Relaxed structures from a DFT study of the gas-phase ligand exchange IrCl3 + Si2H6 → IrHCl2 + SiH3SiH2Cl

They can include metastable forms and fragments. Learned potentials proposed many of the starting structures.

The products' complex (3 Cl, 6 H, 1 Ir and 2 Si atoms, triplet), relaxed in ωB97X-D3(BJ):
12
pbc="F F F"
Ir -0.805 0.587 1.523
Cl 0.451 1.786 2.94
Cl -2.188 -0.883 0.468
Cl 1.153 -1.273 1.44
Si 0.151 0.613 -1.279
H -0.195 1.468 -0.04
H -1.041 0.602 -2.151
H 1.253 1.396 -1.898
Si 0.916 -1.484 -0.626
H 2.271 -1.781 -1.148
H 0.011 -2.615 -0.899
H -1.977 1.584 1.67

The reactants' complex (3 Cl, 6 H, 1 Ir and 2 Si atoms, triplet), relaxed in ωB97X-D3(BJ):
12
pbc="F F F"
Ir -0.273 -0.385 1.273
Cl 0.796 0.96 2.759
Cl -2.23 0.738 1.462
Cl 1.31 -2.002 1.394
Si 0.825 1.089 -0.591
H 2.22 0.84 -0.193
H 0.231 2.366 -0.163
H 0.775 1.053 -2.098
Si -0.655 -0.829 -0.959
H -1.877 -0.376 -1.648
H -1.203 -1.572 0.446
H 0.082 -1.883 -1.682
